Relaxed structures from a DFT study of Ir(cyclo[CCH2CH2CHCHCH2CH2CH])(EtCp) adsorbed on Si-terminated IrSi(011) (axes b < a < c)

They can include metastable forms and reference structures, such as a clean host or a free molecule. Learned potentials proposed many of the starting structures, and made any amorphous part.

A slab (C15H20Ir49Si48), relaxed in rev-vdW-DF2 with the first 48 atoms held:
132
Lattice="13.176 0 0 -5.5698 11.9409 0 0 0 27.5" pbc="T T F"
Si 6.923 2.416 6
Si -0.296 2.818 6
Si 2.237 5.401 6
Si 8.194 5.803 6
Si -2.449 8.386 6
Si 3.507 8.788 6
Si 6.04 11.371 6
Si -1.179 11.774 6
Ir 0.398 0.6 6.788
Ir 4.62 2.107 6.788
Ir 8.888 3.585 6.788
Ir -0.066 5.092 6.788
Ir 4.201 6.571 6.788
Ir 8.423 8.078 6.788
Ir -0.485 9.556 6.788
Ir 3.737 11.063 6.788
Ir 6.696 0.194 7.05
Ir 10.963 1.672 7.05
Ir 2.009 3.179 7.05
Ir 6.277 4.657 7.05
Ir -2.677 6.164 7.05
Ir 1.59 7.643 7.05
Ir 5.812 9.15 7.05
Ir -3.096 10.628 7.05
Si 2.703 0.961 7.837
Si 8.66 1.364 7.837
Si 11.193 3.947 7.837
Si 3.973 4.349 7.837
Si 6.506 6.932 7.837
Si -0.713 7.334 7.837
Si 1.82 9.917 7.837
Si 7.777 10.319 7.837
Si 12.434 0.724 8.916
Si 5.215 1.126 8.916
Si 7.747 3.709 8.916
Si 0.528 4.111 8.916
Si 3.061 6.694 8.916
Si 9.018 7.096 8.916
Si -1.625 9.68 8.916
Si 4.331 10.082 8.916
Ir 10.131 0.415 9.704
Ir 1.222 1.894 9.704
Ir 5.444 3.401 9.704
Ir 9.712 4.879 9.704
Ir 0.758 6.386 9.704
Ir 5.025 7.864 9.704
Ir -3.929 9.371 9.704
Ir 0.339 10.849 9.704
Ir 7.52 1.504 9.912
Ir -1.37 2.975 9.886
Ir 2.835 4.482 9.916
Ir 7.115 5.959 9.909
Ir -1.856 7.462 9.909
Ir 2.43 8.945 9.907
Ir 6.635 10.458 9.908
Ir -2.259 11.928 9.905
Si 3.508 2.263 10.742
Si 9.512 2.653 10.688
Si 4.819 5.632 10.73
Si 7.311 8.239 10.733
Si 0.128 8.623 10.714
Si 2.627 11.226 10.732
Si -4.559 11.608 10.72
Si -1.179 5.248 10.752
Si 0.115 2.129 11.871
Si 6.118 2.453 11.86
Si 8.594 5.109 11.885
Si 1.441 5.434 11.882
Si 3.887 8.083 11.873
Si -3.266 8.425 11.872
Si -0.761 11.045 11.897
Si 5.191 11.433 11.918
Ir 6.835 0.246 12.519
Ir 10.979 1.834 12.48
Ir 1.572 7.779 12.524
Ir -3.101 10.779 12.541
Ir 2.156 3.239 12.61
Ir 6.284 4.797 12.566
Ir -2.539 6.218 12.605
Ir 5.94 9.218 12.569
Ir 8.36 2.826 12.713
Ir -1.036 8.803 12.746
Ir 4.184 1.309 12.794
Ir -0.498 4.302 12.811
Ir 3.681 5.837 12.787
Ir 7.982 7.296 12.799
Ir 3.265 10.266 12.784
Ir 7.461 11.813 12.772
Si 1.838 1.019 13.41
Si 4.409 3.595 13.414
Si 10.326 3.978 13.403
Si -0.275 6.583 13.421
Si 5.651 6.997 13.397
Si 8.198 9.585 13.404
Si 9.1 0.641 13.589
Si 0.918 9.884 13.582
H -0.768 11.796 14.765
Ir 1.788 11.315 15.126
H -1.532 9.255 15.173
H 4.736 9.614 15.337
C 9.27 0.526 15.456
H 5.705 11.708 15.53
H 7.806 2.09 15.661
C -0.281 11.716 15.762
H 5.545 2.007 16.122
H 2.574 8.895 16.103
C 4.776 11.633 16.125
C 8.325 1.268 16.171
C -1.225 9.294 16.247
C 4.381 10.146 16.237
H -0.263 8.745 16.266
C 2.891 9.913 16.361
C 5.172 1.055 16.497
C -1.01 10.724 16.614
H -2.388 7.521 16.714
H -3.242 9.051 17.028
H 10.577 0.121 17.112
C -2.263 8.55 17.081
H 4.9 9.677 17.097
C 2.046 10.662 17.221
H 1.119 10.178 17.533
C 4.479 0.842 17.651
C 8.206 1.214 17.671
C -1.474 11.381 17.72
H 7.297 1.754 17.963
H 9.054 1.748 18.138
H -1.967 8.497 18.14
C 2.565 11.704 18.208
H 4.217 1.597 18.393
H -2.059 10.94 18.526
H 3.558 11.384 18.563
H 1.908 11.694 19.09

A slab (C15H20Ir49Si48), relaxed in rev-vdW-DF2 with the first 48 atoms held:
132
Lattice="13.176 0 0 -5.5698 11.9409 0 0 0 27.5" pbc="T T F"
Si 6.923 2.416 6
Si -0.296 2.818 6
Si 2.237 5.401 6
Si 8.194 5.803 6
Si -2.449 8.386 6
Si 3.507 8.788 6
Si 6.04 11.371 6
Si -1.179 11.774 6
Ir 0.398 0.6 6.788
Ir 4.62 2.107 6.788
Ir 8.888 3.585 6.788
Ir -0.066 5.092 6.788
Ir 4.201 6.571 6.788
Ir 8.423 8.078 6.788
Ir -0.485 9.556 6.788
Ir 3.737 11.063 6.788
Ir 6.696 0.194 7.05
Ir 10.963 1.672 7.05
Ir 2.009 3.179 7.05
Ir 6.277 4.657 7.05
Ir -2.677 6.164 7.05
Ir 1.59 7.643 7.05
Ir 5.812 9.15 7.05
Ir -3.096 10.628 7.05
Si 2.703 0.961 7.837
Si 8.66 1.364 7.837
Si 11.193 3.947 7.837
Si 3.973 4.349 7.837
Si 6.506 6.932 7.837
Si -0.713 7.334 7.837
Si 1.82 9.917 7.837
Si 7.777 10.319 7.837
Si 12.434 0.724 8.916
Si 5.215 1.126 8.916
Si 7.747 3.709 8.916
Si 0.528 4.111 8.916
Si 3.061 6.694 8.916
Si 9.018 7.096 8.916
Si -1.625 9.68 8.916
Si 4.331 10.082 8.916
Ir 10.131 0.415 9.704
Ir 1.222 1.894 9.704
Ir 5.444 3.401 9.704
Ir 9.712 4.879 9.704
Ir 0.758 6.386 9.704
Ir 5.025 7.864 9.704
Ir -3.929 9.371 9.704
Ir 0.339 10.849 9.704
Ir 7.518 1.502 9.897
Ir -1.376 2.976 9.909
Ir 2.832 4.484 9.887
Ir 7.113 5.962 9.913
Ir -1.855 7.471 9.914
Ir 2.435 8.948 9.909
Ir 6.636 10.453 9.906
Ir -2.26 11.925 9.939
Si 3.519 2.267 10.724
Si 9.499 2.651 10.728
Si -1.18 5.252 10.744
Si 4.814 5.628 10.733
Si 7.313 8.238 10.741
Si 0.143 8.626 10.699
Si 2.618 11.232 10.722
Si -4.551 11.611 10.732
Si 0.11 2.103 11.9
Si 6.103 2.454 11.887
Si 8.586 5.104 11.883
Si 1.437 5.459 11.867
Si 3.9 8.069 11.877
Si -3.264 8.449 11.88
Si -0.768 11.038 11.883
Si 5.232 11.421 11.877
Ir 6.835 0.251 12.543
Ir 2.159 3.258 12.498
Ir 1.58 7.791 12.535
Ir 10.957 1.821 12.558
Ir 6.272 4.794 12.574
Ir -2.538 6.222 12.594
Ir 5.946 9.206 12.583
Ir -1.024 8.787 12.706
Ir -3.098 10.777 12.664
Ir 7.458 11.812 12.73
Ir 4.151 1.28 12.779
Ir 8.353 2.852 12.782
Ir -0.496 4.298 12.797
Ir 3.674 5.833 12.795
Ir 7.988 7.292 12.803
Ir 3.293 10.251 12.751
Si 9.066 0.602 13.397
Si 4.371 3.573 13.393
Si 10.333 4.009 13.396
Si -0.265 6.583 13.424
Si 5.649 6.99 13.408
Si 8.188 9.586 13.418
Si 1.007 9.955 13.544
Si 1.797 1.103 13.613
H -1.518 10.129 14.388
Ir -2.48 11.406 15.345
C -0.927 9.855 15.4
C 1.721 1.15 15.481
H 2.964 8.155 15.536
C 0.557 10.059 15.476
H -5.155 11.381 15.463
H 2.125 3.246 15.715
H -2.15 8.065 15.844
H 0.948 11.035 15.787
H 4.359 2.641 15.885
C -1.178 8.559 15.88
H 3.355 10.575 15.977
C 1.133 0.006 16.076
C 1.08 8.866 16.164
C 2.25 2.317 16.297
C 0.031 7.989 16.376
C 2.524 8.613 16.448
H 5.253 0.553 16.517
C 4.182 0.692 16.702
C 3.742 2.138 16.652
H 0.12 7 16.827
C 3.339 9.857 16.812
H 4.383 9.586 17.023
H 1.636 2.433 17.204
H 2.605 7.848 17.237
C -2.064 11.632 17.463
H 3.98 2.641 17.609
C -4.592 11.71 17.559
H 2.927 10.364 17.698
H -4.908 10.663 17.693
H -1.466 10.776 17.793
H 0.159 0.395 17.96
C 2.292 0.007 18.324
H 2.35 1.047 18.68
H -3.261 11.314 19.223

A slab (C15H20Ir49Si48), relaxed in rev-vdW-DF2 with the first 48 atoms held:
132
Lattice="13.176 0 0 -5.5698 11.9409 0 0 0 27.5" pbc="T T F"
Si 6.923 2.416 6
Si -0.296 2.818 6
Si 2.237 5.401 6
Si 8.194 5.803 6
Si -2.449 8.386 6
Si 3.507 8.788 6
Si 6.04 11.371 6
Si -1.179 11.774 6
Ir 0.398 0.6 6.788
Ir 4.62 2.107 6.788
Ir 8.888 3.585 6.788
Ir -0.066 5.092 6.788
Ir 4.201 6.571 6.788
Ir 8.423 8.078 6.788
Ir -0.485 9.556 6.788
Ir 3.737 11.063 6.788
Ir 6.696 0.194 7.05
Ir 10.963 1.672 7.05
Ir 2.009 3.179 7.05
Ir 6.277 4.657 7.05
Ir -2.677 6.164 7.05
Ir 1.59 7.643 7.05
Ir 5.812 9.15 7.05
Ir -3.096 10.628 7.05
Si 2.703 0.961 7.837
Si 8.66 1.364 7.837
Si 11.193 3.947 7.837
Si 3.973 4.349 7.837
Si 6.506 6.932 7.837
Si -0.713 7.334 7.837
Si 1.82 9.917 7.837
Si 7.777 10.319 7.837
Si 12.434 0.724 8.916
Si 5.215 1.126 8.916
Si 7.747 3.709 8.916
Si 0.528 4.111 8.916
Si 3.061 6.694 8.916
Si 9.018 7.096 8.916
Si -1.625 9.68 8.916
Si 4.331 10.082 8.916
Ir 10.131 0.415 9.704
Ir 1.222 1.894 9.704
Ir 5.444 3.401 9.704
Ir 9.712 4.879 9.704
Ir 0.758 6.386 9.704
Ir 5.025 7.864 9.704
Ir -3.929 9.371 9.704
Ir 0.339 10.849 9.704
Ir 7.519 1.503 9.918
Ir -1.37 2.975 9.885
Ir 2.834 4.482 9.915
Ir 7.114 5.958 9.907
Ir -1.853 7.465 9.914
Ir 2.431 8.947 9.909
Ir 6.635 10.458 9.907
Ir -2.258 11.927 9.901
Si 3.51 2.26 10.74
Si 9.513 2.654 10.686
Si 4.818 5.631 10.727
Si 7.313 8.237 10.728
Si 0.132 8.623 10.716
Si 2.62 11.23 10.739
Si -4.559 11.609 10.716
Si -1.179 5.247 10.752
Si 0.115 2.127 11.87
Si 6.12 2.443 11.864
Si 8.594 5.105 11.884
Si 1.438 5.431 11.881
Si 3.885 8.077 11.87
Si -3.264 8.422 11.871
Si -0.754 11.042 11.908
Si 5.189 11.429 11.914
Ir 6.836 0.239 12.55
Ir 10.98 1.831 12.472
Ir 1.573 7.772 12.521
Ir -3.099 10.779 12.534
Ir 2.155 3.236 12.605
Ir 6.284 4.793 12.559
Ir -2.54 6.214 12.603
Ir 5.939 9.212 12.558
Ir 8.361 2.823 12.711
Ir -1.034 8.798 12.746
Ir 4.182 1.306 12.792
Ir -0.498 4.299 12.811
Ir 3.68 5.834 12.785
Ir 7.981 7.293 12.797
Ir 3.265 10.258 12.778
Ir 7.461 11.811 12.769
Si 1.838 1.016 13.409
Si 4.406 3.593 13.404
Si 10.325 3.974 13.404
Si -0.278 6.581 13.425
Si 5.652 6.99 13.392
Si 8.193 9.584 13.388
Si 9.103 0.643 13.587
Si 0.916 9.868 13.607
H -0.782 11.498 14.901
Ir 1.872 11.262 15.143
H -2.349 9.355 15.221
H 4.917 9.644 15.219
C 9.338 0.51 15.441
H 5.802 11.77 15.435
H 5.559 1.976 15.72
H 7.846 2.033 15.747
C -0.205 11.653 15.832
H 2.787 8.838 16
C 4.557 10.141 16.137
C 4.895 11.642 16.055
C 8.393 1.202 16.208
H -2.468 7.9 16.238
C 5.275 1.109 16.313
C -2.316 8.991 16.262
C 3.08 9.857 16.282
H -0.164 8.857 16.354
H -3.156 9.453 16.803
C -0.975 9.356 16.916
H 10.71 0.114 17.045
H 5.105 9.669 16.977
C -0.736 10.833 16.958
C 2.242 10.542 17.2
H 1.363 9.997 17.539
C 4.784 1.109 17.588
C 8.327 1.097 17.709
H -0.95 8.952 17.943
H 7.407 1.595 18.043
C -1.05 11.679 17.987
H 9.169 1.65 18.166
H 4.605 1.988 18.208
C 2.754 11.572 18.204
H 3.767 11.275 18.521
H -1.453 11.375 18.954
H 2.122 11.511 19.103

A slab (C15H20Ir49Si48), relaxed in rev-vdW-DF2 with the first 48 atoms held:
132
Lattice="13.176 0 0 -5.5698 11.9409 0 0 0 27.5" pbc="T T F"
Si 6.923 2.416 6
Si -0.296 2.818 6
Si 2.237 5.401 6
Si 8.194 5.803 6
Si -2.449 8.386 6
Si 3.507 8.788 6
Si 6.04 11.371 6
Si -1.179 11.774 6
Ir 0.398 0.6 6.788
Ir 4.62 2.107 6.788
Ir 8.888 3.585 6.788
Ir -0.066 5.092 6.788
Ir 4.201 6.571 6.788
Ir 8.423 8.078 6.788
Ir -0.485 9.556 6.788
Ir 3.737 11.063 6.788
Ir 6.696 0.194 7.05
Ir 10.963 1.672 7.05
Ir 2.009 3.179 7.05
Ir 6.277 4.657 7.05
Ir -2.677 6.164 7.05
Ir 1.59 7.643 7.05
Ir 5.812 9.15 7.05
Ir -3.096 10.628 7.05
Si 2.703 0.961 7.837
Si 8.66 1.364 7.837
Si 11.193 3.947 7.837
Si 3.973 4.349 7.837
Si 6.506 6.932 7.837
Si -0.713 7.334 7.837
Si 1.82 9.917 7.837
Si 7.777 10.319 7.837
Si 12.434 0.724 8.916
Si 5.215 1.126 8.916
Si 7.747 3.709 8.916
Si 0.528 4.111 8.916
Si 3.061 6.694 8.916
Si 9.018 7.096 8.916
Si -1.625 9.68 8.916
Si 4.331 10.082 8.916
Ir 10.131 0.415 9.704
Ir 1.222 1.894 9.704
Ir 5.444 3.401 9.704
Ir 9.712 4.879 9.704
Ir 0.758 6.386 9.704
Ir 5.025 7.864 9.704
Ir -3.929 9.371 9.704
Ir 0.339 10.849 9.704
Ir 7.52 1.504 9.907
Ir -1.371 2.974 9.887
Ir 2.834 4.482 9.916
Ir 7.114 5.959 9.909
Ir -1.854 7.465 9.913
Ir 2.431 8.945 9.905
Ir 6.635 10.458 9.909
Ir -2.26 11.926 9.904
Si 3.507 2.262 10.742
Si 9.512 2.652 10.689
Si 4.818 5.632 10.729
Si 7.308 8.239 10.733
Si 0.133 8.622 10.708
Si 2.63 11.224 10.728
Si -4.56 11.608 10.722
Si -1.179 5.247 10.75
Si 0.113 2.127 11.873
Si 6.115 2.452 11.857
Si 8.589 5.107 11.885
Si 1.438 5.431 11.883
Si 3.886 8.082 11.874
Si -3.275 8.423 11.872
Si -0.768 11.043 11.895
Si 5.188 11.432 11.921
Ir 6.833 0.241 12.499
Ir 10.976 1.831 12.483
Ir 1.571 7.776 12.516
Ir -3.104 10.777 12.543
Ir 2.154 3.237 12.612
Ir 6.281 4.796 12.567
Ir -2.545 6.213 12.599
Ir 5.934 9.219 12.573
Ir 8.355 2.823 12.711
Ir -1.044 8.795 12.731
Ir 4.181 1.309 12.796
Ir -0.5 4.302 12.81
Ir 3.679 5.835 12.786
Ir 7.975 7.295 12.799
Ir 3.26 10.266 12.785
Ir 7.459 11.812 12.775
Si 1.835 1.017 13.415
Si 4.408 3.594 13.416
Si 10.322 3.975 13.401
Si -0.283 6.585 13.42
Si 5.646 6.996 13.399
Si 8.192 9.584 13.405
Si 9.095 0.641 13.596
Si 0.901 9.875 13.579
H 4.917 0.146 14.69
Ir 1.764 11.332 15.105
H 4.694 9.624 15.398
C 9.232 0.542 15.467
H 7.751 2.1 15.642
H 5.663 11.716 15.592
H -1.225 9.675 15.715
C -0.295 11.756 15.7
H 2.514 8.913 16.106
C 8.262 1.278 16.16
C -1.131 10.645 16.207
C 4.721 11.651 16.166
C 4.317 10.164 16.284
C 2.823 9.931 16.372
H 5.45 1.916 16.563
H -4.451 10.61 16.622
C 5.036 0.914 16.667
H 10.503 0.146 17.155
H 4.817 9.704 17.161
C 1.954 10.682 17.206
C -1.802 11.045 17.325
H 1.008 10.207 17.478
C 4.151 0.49 17.61
C 8.123 1.228 17.66
C -4.269 10.754 17.699
H -2.755 9.207 17.843
H 7.219 1.781 17.946
H -4.4 11.825 17.915
H 8.971 1.756 18.136
C -2.853 10.281 18.069
C 2.46 11.722 18.203
H 8.141 10.195 18.257
H 3.749 1.086 18.431
H 3.444 11.396 18.576
H 1.786 11.718 19.072
H -2.706 10.395 19.157

A slab (C15H20Ir49Si48), relaxed in rev-vdW-DF2 with the first 48 atoms held:
132
Lattice="13.176 0 0 -5.5698 11.9409 0 0 0 27.5" pbc="T T F"
Si 6.923 2.416 6
Si -0.296 2.818 6
Si 2.237 5.401 6
Si 8.194 5.803 6
Si -2.449 8.386 6
Si 3.507 8.788 6
Si 6.04 11.371 6
Si -1.179 11.774 6
Ir 0.398 0.6 6.788
Ir 4.62 2.107 6.788
Ir 8.888 3.585 6.788
Ir -0.066 5.092 6.788
Ir 4.201 6.571 6.788
Ir 8.423 8.078 6.788
Ir -0.485 9.556 6.788
Ir 3.737 11.063 6.788
Ir 6.696 0.194 7.05
Ir 10.963 1.672 7.05
Ir 2.009 3.179 7.05
Ir 6.277 4.657 7.05
Ir -2.677 6.164 7.05
Ir 1.59 7.643 7.05
Ir 5.812 9.15 7.05
Ir -3.096 10.628 7.05
Si 2.703 0.961 7.837
Si 8.66 1.364 7.837
Si 11.193 3.947 7.837
Si 3.973 4.349 7.837
Si 6.506 6.932 7.837
Si -0.713 7.334 7.837
Si 1.82 9.917 7.837
Si 7.777 10.319 7.837
Si 12.434 0.724 8.916
Si 5.215 1.126 8.916
Si 7.747 3.709 8.916
Si 0.528 4.111 8.916
Si 3.061 6.694 8.916
Si 9.018 7.096 8.916
Si -1.625 9.68 8.916
Si 4.331 10.082 8.916
Ir 10.131 0.415 9.704
Ir 1.222 1.894 9.704
Ir 5.444 3.401 9.704
Ir 9.712 4.879 9.704
Ir 0.758 6.386 9.704
Ir 5.025 7.864 9.704
Ir -3.929 9.371 9.704
Ir 0.339 10.849 9.704
Ir 7.515 1.496 9.918
Ir -1.377 2.973 9.908
Ir 2.832 4.48 9.916
Ir -1.857 7.474 9.908
Ir 2.435 8.942 9.919
Ir 6.63 10.463 9.9
Ir -2.256 11.929 9.892
Ir 7.132 5.998 9.979
Si 3.503 2.262 10.739
Si 9.505 2.633 10.725
Si -1.154 5.235 10.721
Si 4.817 5.628 10.722
Si 7.305 8.278 10.728
Si 0.141 8.631 10.667
Si 2.597 11.237 10.722
Si -4.559 11.611 10.693
Si 0.085 2.091 11.881
Si 6.097 2.401 11.892
Si 8.544 4.999 11.863
Si 1.402 5.422 11.904
Si 3.876 8.032 11.864
Si -3.349 8.392 11.868
Si -0.806 11.014 11.871
Si 5.199 11.378 11.87
Ir -2.555 6.141 12.464
Ir 1.554 7.771 12.476
Ir 5.944 9.161 12.528
Ir -3.14 10.74 12.468
Ir 6.791 0.19 12.619
Ir 10.948 1.779 12.551
Ir 2.127 3.204 12.595
Ir 6.232 4.727 12.561
Ir -1.073 8.713 12.658
Ir 3.258 10.22 12.727
Ir 7.43 11.768 12.72
Ir 4.145 1.257 12.781
Ir 8.339 2.788 12.779
Ir -0.515 4.268 12.8
Ir 3.653 5.797 12.764
Ir 7.954 7.129 12.788
Si 9.065 0.547 13.406
Si 1.808 0.958 13.409
Si 4.375 3.538 13.415
Si 10.324 3.953 13.391
Si 5.626 6.962 13.431
Si -0.36 6.528 13.534
Si 8.118 9.612 13.541
Si 0.88 9.916 13.489
H -3.297 7.589 14.482
C 8.817 7.536 14.753
H -2.132 9.804 14.779
H 3.519 8.372 15.017
Ir 0.454 8.065 15.114
H 8.879 5.426 15.258
C 8.436 8.917 15.278
H 2.426 6.001 15.747
C 8.691 6.397 15.746
C 2.706 8.236 15.728
C -1.551 8.055 15.848
H 7.442 8.884 15.765
C -2.235 9.411 15.811
C 2.125 6.982 16.11
H 7.678 6.346 16.18
C -3.713 9.604 16.202
H -3.895 10.696 16.167
H -1.419 6.003 16.262
C -2.044 6.899 16.35
H -1.627 10.117 16.405
H 2.291 10.34 16.378
C 2.059 9.281 16.462
C 9.743 6.609 16.885
C 1.089 7.269 17.059
C 1.057 8.707 17.288
H -3.885 9.315 17.251
H -0.006 11.301 17.255
H 9.782 5.687 17.488
H 0.473 6.54 17.578
H 9.389 7.403 17.555
H -0.819 9.04 18.227
C 0.279 10.927 18.25
C 0.219 9.402 18.315
H 1.292 11.297 18.468
H -0.404 11.371 18.986
H 0.564 9.059 19.308
